Relaxed structures: Pm-3m ScRh3(110) on Cmce Ga(001)

4 cells of ScRh3(110) on 5 of Ga(001), with [001] along [310]; the film is strained by +0.4% and −1.8% in the plane and +0.8% along its normal. The learned potential PET-MAD placed the film on the substrate, for up to three pairs of terminations. DFT then relaxed up to 6 Å on each side of the interface, with the rest of the substrate held and the rest of the film rigid, and the same atoms of each slab alone.

The interface (60 Ga, 60 Rh and 20 Sc atoms), relaxed in r2SCAN+rVV10:
140
Lattice="0.1473 7.6897 0 -10.9055 3.8449 0 0 0 38.4" pbc="T T F"
Ga -8.775 4.545 6.73
Ga -4.383 4.545 6.73
Ga 0.008 4.545 6.73
Ga -6.506 8.39 6.73
Ga -2.114 8.39 6.73
Ga -4.482 1.877 6.754
Ga -0.09 1.877 6.754
Ga -6.604 5.722 6.754
Ga -2.212 5.722 6.754
Ga -8.726 9.567 6.754
Ga -5.542 3.369 8.751
Ga -1.15 3.369 8.751
Ga -7.664 7.214 8.751
Ga -3.272 7.214 8.751
Ga -9.786 11.059 8.751
Ga -1.123 0.728 9.286
Ga -7.637 4.573 9.286
Ga -3.245 4.573 9.286
Ga -9.759 8.418 9.286
Ga -5.367 8.418 9.286
Ga -4.274 2.522 10.93
Ga -10.788 6.367 10.93
Ga -6.396 6.367 10.93
Ga -2.005 6.367 10.93
Ga -8.519 10.212 10.93
Ga -2.241 1.323 11.648
Ga -8.755 5.168 11.648
Ga -4.364 5.168 11.648
Ga 0.028 5.168 11.648
Ga -6.486 9.013 11.648
Ga -5.498 3.245 13.135
Ga -1.107 3.245 13.135
Ga -7.62 7.09 13.135
Ga -3.229 7.09 13.135
Ga -9.742 10.935 13.135
Ga -5.255 8.269 13.849
Ga -0.909 0.708 13.884
Ga -7.492 4.441 13.901
Ga -9.612 8.293 13.961
Ga -3.118 4.492 14.122
Ga -6.272 6.39 15.289
Ga -8.621 10.387 15.369
Ga -4.903 2.461 15.545
Ga -0.184 2.863 15.476
Ga -1.993 6.895 15.513
Ga -10.711 4.395 16.471
Ga -4.689 4.813 16.456
Ga -6.827 8.655 16.48
Ga -1.844 4.597 16.584
Ga -8.017 4.868 16.562
Ga -9.626 8.497 16.701
Ga -3.299 8.569 16.774
Ga -6.208 2.885 17.98
Ga -6.208 6.629 18.042
Ga -0.832 2.7 18.087
Ga -0.758 6.597 18.077
Ga -3.454 6.606 18.344
Ga -8.881 10.492 18.312
Ga -3.524 2.823 18.38
Ga -8.992 6.605 18.377
Rh -7.63 4.69 19.044
Rh -10.414 4.675 19.138
Rh -2.108 4.693 19.142
Rh -4.861 4.753 19.083
Rh -10.273 8.566 19.135
Rh -7.525 8.568 19.054
Rh -4.805 8.554 19.095
Rh -2.234 0.858 19.212
Sc -6.291 2.781 20.791
Rh -3.547 2.783 20.805
Sc -0.779 2.792 20.848
Rh -8.935 6.626 20.79
Sc -6.21 6.638 20.818
Rh -3.465 6.639 20.788
Sc -0.721 6.622 20.845
Rh -8.881 10.473 20.765
Rh -2.198 0.864 22.124
Rh -10.347 4.707 22.106
Rh -7.617 4.707 22.103
Rh -4.87 4.709 22.099
Rh -2.141 4.705 22.109
Rh -10.279 8.553 22.111
Rh -7.551 8.554 22.102
Rh -4.805 8.557 22.112
Rh -6.281 2.788 23.517
Sc -3.536 2.785 23.496
Rh -0.788 2.79 23.53
Sc -8.95 6.63 23.494
Rh -6.209 6.628 23.521
Sc -3.465 6.632 23.489
Rh -0.716 6.631 23.53
Sc -8.876 10.476 23.481
Rh -2.2 0.863 24.876
Rh -10.361 4.709 24.877
Rh -7.616 4.708 24.876
Rh -4.871 4.709 24.877
Rh -2.126 4.708 24.876
Rh -10.287 8.554 24.877
Rh -7.542 8.553 24.876
Rh -4.798 8.554 24.877
Sc -6.281 2.786 26.264
Rh -3.536 2.785 26.263
Sc -0.791 2.786 26.264
Rh -8.952 6.63 26.263
Sc -6.207 6.63 26.264
Rh -3.463 6.63 26.263
Sc -0.718 6.63 26.264
Rh -8.878 10.475 26.263
Rh -2.194 0.862 27.64
Rh -10.366 4.709 27.638
Rh -7.61 4.707 27.64
Rh -4.877 4.709 27.638
Rh -2.12 4.707 27.64
Rh -10.293 8.553 27.638
Rh -7.536 8.552 27.64
Rh -4.803 8.553 27.638
Sc -3.537 2.787 28.988
Sc -8.953 6.632 28.988
Sc -3.463 6.632 28.988
Sc -8.879 10.476 28.988
Rh -6.28 2.783 29.057
Rh -0.79 2.783 29.057
Rh -6.206 6.628 29.057
Rh -0.717 6.628 29.057
Rh -2.21 0.866 30.412
Rh -10.347 4.704 30.413
Rh -7.626 4.711 30.412
Rh -4.857 4.704 30.413
Rh -2.136 4.711 30.412
Rh -10.273 8.549 30.413
Rh -4.784 8.549 30.413
Rh -7.552 8.556 30.412
Sc -6.273 2.787 31.699
Rh -3.529 2.784 31.671
Sc -0.784 2.787 31.699
Rh -8.945 6.629 31.671
Sc -6.2 6.631 31.699
Rh -3.455 6.629 31.671
Sc -0.71 6.631 31.699
Rh -8.871 10.473 31.671

The strained slab of Pm-3m ScRh3(110) alone (60 Rh and 20 Sc atoms), relaxed in r2SCAN+rVV10:
80
Lattice="0.1473 7.6897 0 -10.9055 3.8449 0 0 0 25.6" pbc="T T F"
Rh -2.2 0.857 6.695
Rh -10.327 4.705 6.695
Rh -7.616 4.702 6.694
Rh -4.837 4.705 6.695
Rh -2.127 4.702 6.695
Rh -10.253 8.549 6.695
Rh -7.543 8.547 6.695
Rh -4.763 8.549 6.695
Sc -6.263 2.782 7.95
Rh -3.518 2.781 7.905
Rh -8.934 6.625 7.905
Rh -3.445 6.625 7.905
Rh -8.861 10.47 7.905
Sc -0.774 2.781 7.95
Sc -6.19 6.626 7.95
Sc -0.7 6.626 7.95
Rh -2.165 0.863 9.329
Rh -10.362 4.699 9.329
Rh -7.581 4.707 9.329
Rh -4.873 4.699 9.329
Rh -2.092 4.707 9.329
Rh -10.289 8.544 9.329
Rh -4.799 8.544 9.329
Rh -7.507 8.553 9.329
Rh -6.263 2.781 10.725
Sc -3.519 2.781 10.68
Rh -0.774 2.781 10.725
Sc -8.935 6.626 10.68
Rh -6.19 6.626 10.725
Sc -3.445 6.626 10.68
Rh -0.7 6.626 10.725
Sc -8.861 10.471 10.68
Rh -2.183 0.858 12.082
Rh -10.344 4.704 12.082
Rh -7.599 4.703 12.082
Rh -4.855 4.704 12.082
Rh -2.109 4.703 12.082
Rh -10.271 8.549 12.082
Rh -7.525 8.548 12.082
Rh -4.781 8.549 12.082
Sc -6.264 2.781 13.469
Rh -3.519 2.78 13.469
Sc -0.775 2.781 13.469
Rh -8.935 6.625 13.469
Sc -6.19 6.626 13.469
Rh -3.446 6.625 13.469
Sc -0.701 6.626 13.469
Rh -8.862 10.47 13.469
Rh -2.177 0.858 14.845
Rh -10.35 4.704 14.844
Rh -7.593 4.702 14.845
Rh -4.86 4.704 14.844
Rh -2.103 4.702 14.845
Rh -10.276 8.549 14.844
Rh -7.519 8.547 14.845
Rh -4.786 8.549 14.844
Sc -3.52 2.782 16.194
Sc -8.936 6.627 16.194
Sc -3.446 6.627 16.194
Sc -8.862 10.472 16.194
Rh -6.263 2.778 16.263
Rh -0.773 2.778 16.263
Rh -6.189 6.623 16.263
Rh -0.7 6.623 16.263
Rh -2.193 0.861 17.618
Rh -10.33 4.699 17.619
Rh -7.609 4.706 17.618
Rh -4.841 4.699 17.619
Rh -2.119 4.706 17.618
Rh -10.257 8.544 17.619
Rh -4.767 8.544 17.619
Rh -7.535 8.551 17.618
Sc -6.256 2.782 18.904
Rh -3.512 2.779 18.877
Sc -0.767 2.782 18.904
Rh -8.928 6.624 18.877
Sc -6.183 6.627 18.904
Rh -3.438 6.624 18.877
Sc -0.693 6.627 18.904
Rh -8.854 10.469 18.877

The interface (60 Ga, 60 Rh and 20 Sc atoms), relaxed in r2SCAN+rVV10:
140
Lattice="0.1473 7.6897 0 -10.9055 3.8449 0 0 0 40.32" pbc="T T F"
Ga -4.482 1.877 7.443
Ga -0.09 1.877 7.443
Ga -8.775 4.545 7.419
Ga -4.383 4.545 7.419
Ga 0.008 4.545 7.419
Ga -6.604 5.722 7.443
Ga -2.212 5.722 7.443
Ga -6.506 8.39 7.419
Ga -2.114 8.39 7.419
Ga -8.726 9.567 7.443
Ga -5.542 3.369 9.44
Ga -1.15 3.369 9.44
Ga -7.664 7.214 9.44
Ga -3.272 7.214 9.44
Ga -9.786 11.059 9.44
Ga -1.123 0.728 9.976
Ga -7.637 4.573 9.976
Ga -3.245 4.573 9.976
Ga -9.759 8.418 9.976
Ga -5.367 8.418 9.976
Ga -4.274 2.522 11.619
Ga -10.788 6.367 11.619
Ga -6.396 6.367 11.619
Ga -2.005 6.367 11.619
Ga -8.519 10.212 11.619
Ga -2.241 1.323 12.337
Ga -8.755 5.168 12.337
Ga -4.364 5.168 12.337
Ga 0.028 5.168 12.337
Ga -6.486 9.013 12.337
Ga -5.498 3.245 13.824
Ga -1.107 3.245 13.824
Ga -7.62 7.09 13.824
Ga -3.229 7.09 13.824
Ga -9.742 10.935 13.824
Ga -7.401 4.552 14.543
Ga -9.675 8.196 14.501
Ga -5.219 8.39 14.639
Ga -1.072 0.484 14.656
Ga -3.199 4.34 14.708
Ga -8.312 9.977 15.829
Ga 0.035 2.42 16.115
Ga -2.361 6.439 16.158
Ga -6.504 6.6 16.276
Ga -0.219 5.167 16.456
Ga -8.821 4.919 16.554
Ga -4.176 3.182 16.937
Ga -6.132 9.375 16.935
Ga -2.282 1.369 16.975
Ga -4.367 6.298 17.671
Ga -8.538 7.179 17.937
Ga -9.646 10.404 17.929
Ga -0.633 3.563 18.383
Ga -0.454 0.89 18.939
Ga -8.211 4.676 19.002
Ga -3.025 4.421 19.244
Ga -5.621 4.485 19.31
Ga -5.48 8.504 19.275
Ga -2.958 8.462 19.387
Ga -9.569 8.623 19.991
Rh -9.805 6.271 20.216
Rh -4.253 6.466 20.209
Rh -9.681 10.956 20.266
Rh -4.367 2.666 20.474
Sc -1.428 6.421 20.714
Sc -7.183 2.644 20.766
Sc -7.033 6.58 20.773
Sc -1.602 2.704 20.888
Rh -2.953 4.64 21.946
Rh -5.596 8.427 21.916
Rh -2.846 8.383 21.95
Rh -0.286 0.769 22.033
Rh -5.68 4.614 21.955
Rh -0.155 4.588 22.037
Rh -8.4 4.653 22.012
Rh -8.334 8.448 22.097
Sc -4.336 2.666 23.272
Sc -9.77 6.499 23.341
Sc -4.275 6.539 23.287
Sc -9.681 10.408 23.325
Rh -7.075 2.675 23.401
Rh -7.008 6.538 23.423
Rh -1.514 6.51 23.393
Rh -1.613 2.693 23.455
Rh -0.246 0.753 24.777
Rh -8.426 4.601 24.767
Rh -5.65 4.605 24.751
Rh -2.964 4.613 24.759
Rh -0.172 4.604 24.786
Rh -8.368 8.45 24.806
Rh -2.885 8.442 24.757
Rh -5.578 8.452 24.763
Sc -7.084 2.681 26.14
Rh -4.339 2.68 26.139
Sc -1.594 2.681 26.14
Rh -9.755 6.525 26.139
Sc -7.01 6.526 26.14
Rh -4.265 6.525 26.139
Sc -1.521 6.526 26.14
Rh -9.681 10.37 26.139
Rh -0.258 0.758 27.526
Rh -8.419 4.604 27.526
Rh -5.674 4.603 27.526
Rh -2.93 4.604 27.526
Rh -0.184 4.603 27.526
Rh -8.345 8.449 27.526
Rh -5.6 8.448 27.526
Rh -2.856 8.449 27.526
Rh -7.082 2.679 28.891
Sc -4.338 2.685 28.909
Rh -1.593 2.679 28.891
Sc -9.753 6.529 28.909
Rh -7.008 6.524 28.891
Sc -4.264 6.529 28.909
Rh -1.519 6.524 28.891
Sc -9.68 10.374 28.909
Rh -0.271 0.757 30.277
Rh -8.403 4.605 30.276
Rh -5.687 4.602 30.277
Rh -2.914 4.605 30.276
Rh -0.197 4.602 30.277
Rh -5.613 8.447 30.277
Rh -8.33 8.45 30.276
Rh -2.84 8.45 30.276
Sc -7.082 2.684 31.658
Rh -4.339 2.679 31.699
Sc -1.592 2.684 31.658
Rh -9.755 6.524 31.699
Sc -7.008 6.529 31.658
Rh -4.265 6.524 31.699
Sc -1.518 6.529 31.658
Rh -9.681 10.369 31.699
Rh -0.221 0.762 32.91
Rh -8.453 4.596 32.909
Rh -5.637 4.607 32.91
Rh -2.964 4.596 32.909
Rh -0.147 4.607 32.91
Rh -8.38 8.441 32.909
Rh -2.89 8.441 32.909
Rh -5.563 8.452 32.91

The strained slab of Pm-3m ScRh3(110) alone (60 Rh and 20 Sc atoms), relaxed in r2SCAN+rVV10:
80
Lattice="0.1473 7.6897 0 -10.9055 3.8449 0 0 0 25.6" pbc="T T F"
Sc -7.082 2.641 6.716
Rh -4.338 2.641 6.711
Sc -1.592 2.641 6.716
Rh -9.754 6.485 6.711
Sc -7.009 6.486 6.716
Rh -4.265 6.485 6.711
Sc -1.519 6.486 6.716
Rh -9.681 10.331 6.711
Rh -0.245 0.711 7.97
Rh -8.432 4.571 7.97
Rh -5.66 4.556 7.97
Rh -2.943 4.571 7.97
Rh -0.171 4.555 7.97
Rh -8.359 8.416 7.97
Rh -5.587 8.4 7.97
Rh -2.869 8.416 7.97
Rh -7.084 2.641 9.348
Rh -1.594 2.641 9.348
Rh -7.01 6.486 9.348
Rh -1.52 6.486 9.348
Sc -4.339 2.641 9.385
Sc -9.755 6.487 9.385
Sc -4.265 6.486 9.385
Sc -9.681 10.331 9.385
Rh -0.262 0.716 10.759
Rh -8.416 4.567 10.758
Rh -5.678 4.56 10.759
Rh -2.927 4.567 10.758
Rh -0.189 4.56 10.759
Rh -8.342 8.412 10.758
Rh -5.605 8.405 10.759
Rh -2.853 8.412 10.758
Sc -7.085 2.641 12.134
Rh -4.34 2.641 12.134
Sc -1.596 2.641 12.134
Rh -9.756 6.486 12.134
Sc -7.011 6.486 12.134
Rh -4.267 6.486 12.134
Sc -1.522 6.486 12.134
Rh -9.683 10.331 12.134
Rh -0.259 0.719 13.52
Rh -8.42 4.565 13.521
Rh -5.675 4.564 13.52
Rh -2.931 4.565 13.521
Rh -0.185 4.564 13.52
Rh -8.347 8.41 13.521
Rh -5.601 8.409 13.52
Rh -2.857 8.41 13.521
Rh -7.083 2.64 14.886
Sc -4.339 2.645 14.903
Rh -1.594 2.64 14.886
Sc -9.755 6.49 14.903
Rh -7.01 6.484 14.886
Sc -4.265 6.49 14.903
Rh -1.52 6.484 14.886
Sc -9.681 10.335 14.903
Rh -0.272 0.718 16.271
Rh -8.405 4.566 16.271
Rh -5.688 4.563 16.271
Rh -2.915 4.566 16.271
Rh -0.198 4.563 16.271
Rh -8.331 8.411 16.271
Rh -5.614 8.408 16.271
Rh -2.841 8.411 16.271
Sc -7.083 2.644 17.653
Rh -4.34 2.64 17.694
Sc -1.593 2.644 17.653
Rh -9.756 6.484 17.694
Sc -7.009 6.489 17.653
Rh -4.266 6.484 17.694
Sc -1.519 6.489 17.653
Rh -9.682 10.329 17.694
Rh -0.222 0.723 18.904
Rh -8.455 4.557 18.903
Rh -5.638 4.567 18.904
Rh -2.965 4.557 18.903
Rh -0.148 4.567 18.904
Rh -8.381 8.402 18.903
Rh -5.564 8.412 18.904
Rh -2.891 8.402 18.903
